Relaxed crystal structures

SrRe4P2 (Cmmm), relaxed in r2SCAN:
{"group": "Cmmm", "cell": {"a": 4.091, "b": 14.331, "c": 4.036}, "sites": [["Sr", "2a", 0, 0, 0], ["Re", "4i", 0, 0.3022, 0], ["Re", "4j", 0, 0.1862, 0.5], ["P", "4j", 0, 0.4048, 0.5]]}

SrNi5P3 (Cmcm), relaxed in r2SCAN:
{"group": "Cmcm", "cell": {"a": 3.587, "b": 11.676, "c": 11.522}, "sites": [["Sr", "4c", 0, 0.1627, 0.25], ["Ni", "4a", 0, 0, 0], ["Ni", "8f", 0, 0.4506, 0.1448], ["Ni", "8f", 0, 0.8025, 0.0677], ["P", "8f", 0, 0.619, 0.0365], ["P", "4c", 0, 0.8855, 0.25]]}

SrNi2P4 (I4/mmm), relaxed in r2SCAN:
{"group": "I4/mmm", "cell": {"a": 6.563, "c": 5.489}, "sites": [["Sr", "2a", 0, 0, 0], ["Ni", "4d", 0, 0.5, 0.25], ["P", "8j", 0.2608, 0.5, 0]]}

SrNi2SiP3 (P42/mmc), relaxed in r2SCAN:
{"group": "P4_2/mmc", "cell": {"a": 6.142, "c": 6.496}, "sites": [["Sr", "2c", 0, 0.5, 0], ["Si", "2e", 0, 0, 0.25], ["P", "2f", 0.5, 0.5, 0.25], ["Ni", "4k", 0.2729, 0.5, 0.5], ["P", "4j", 0.2621, 0, 0]]}

SrCu2SiP3 (P42/mmc), relaxed in r2SCAN:
{"group": "P4_2/mmc", "cell": {"a": 6.668, "c": 5.944}, "sites": [["Sr", "2c", 0, 0.5, 0], ["Si", "2e", 0, 0, 0.25], ["P", "2f", 0.5, 0.5, 0.25], ["Cu", "4k", 0.242, 0.5, 0.5], ["P", "4j", 0.2511, 0, 0]]}

Sr2Ni3Si3P6 (R32), relaxed in r2SCAN:
{"group": "R32", "cell": {"a": 9.049, "c": 10.811}, "sites": [["Sr", "6c", 0, 0, 0.2334], ["Ni", "9d", 0.7498, 0, 0], ["P", "9d", 0.2434, 0, 0], ["Si", "9e", 0.2403, 0, 0.5], ["P", "9e", 0.7441, 0, 0.5]]}

SrNi3P3 (Pm-3n), relaxed in r2SCAN:
{"group": "Pm-3n", "cell": {"a": 6.171}, "sites": [["Sr", "2a", 0, 0, 0], ["Ni", "6c", 0.25, 0, 0.5], ["P", "6d", 0.25, 0.5, 0]]}

SrNi5Si2P (Cmcm), relaxed in r2SCAN:
{"group": "Cmcm", "cell": {"a": 3.618, "b": 11.764, "c": 11.657}, "sites": [["Sr", "4c", 0, 0.1652, 0.25], ["Ni", "4a", 0, 0, 0], ["Ni", "8f", 0, 0.4495, 0.1459], ["Ni", "8f", 0, 0.8046, 0.0675], ["Si", "8f", 0, 0.6177, 0.0353], ["P", "4c", 0, 0.8885, 0.25]]}

SrNi5Ge2P (Cmcm), relaxed in r2SCAN:
{"group": "Cmcm", "cell": {"a": 3.652, "b": 12.044, "c": 11.782}, "sites": [["Sr", "4c", 0, 0.1676, 0.25], ["Ni", "4a", 0, 0, 0], ["Ni", "8f", 0, 0.449, 0.1473], ["Ni", "8f", 0, 0.8097, 0.0752], ["Ge", "8f", 0, 0.6219, 0.0395], ["P", "4c", 0, 0.892, 0.25]]}

SrNi5SnP2 (Cmcm), relaxed in r2SCAN:
{"group": "Cmcm", "cell": {"a": 3.787, "b": 12.051, "c": 11.741}, "sites": [["Sr", "4c", 0, 0.1601, 0.25], ["Ni", "4a", 0, 0, 0], ["Ni", "8f", 0, 0.4659, 0.1352], ["Ni", "8f", 0, 0.8022, 0.0473], ["P", "8f", 0, 0.6213, 0.0317], ["Sn", "4c", 0, 0.8868, 0.25]]}

SrNi5GaP2 (Cmcm), relaxed in r2SCAN:
{"group": "Cmcm", "cell": {"a": 3.725, "b": 11.723, "c": 11.561}, "sites": [["Sr", "4c", 0, 0.1637, 0.25], ["Ni", "4a", 0, 0, 0], ["Ni", "8f", 0, 0.4516, 0.1379], ["Ni", "8f", 0, 0.802, 0.0552], ["P", "8f", 0, 0.6187, 0.0374], ["Ga", "4c", 0, 0.8939, 0.25]]}

SrNi5GeP2 (Cmcm), relaxed in r2SCAN:
{"group": "Cmcm", "cell": {"a": 3.68, "b": 11.753, "c": 11.597}, "sites": [["Sr", "4c", 0, 0.1622, 0.25], ["Ni", "4a", 0, 0, 0], ["Ni", "8f", 0, 0.4543, 0.1406], ["Ni", "8f", 0, 0.8019, 0.0586], ["P", "8f", 0, 0.6188, 0.0355], ["Ge", "4c", 0, 0.8884, 0.25]]}

SrRu2P2 (I4/mmm), relaxed in PBEsol:
{"group": "I4/mmm", "cell": {"a": 4.019, "c": 10.987}, "sites": [["Sr", "2a", 0, 0, 0], ["Ru", "4d", 0, 0.5, 0.25], ["P", "4e", 0, 0, 0.353]]}
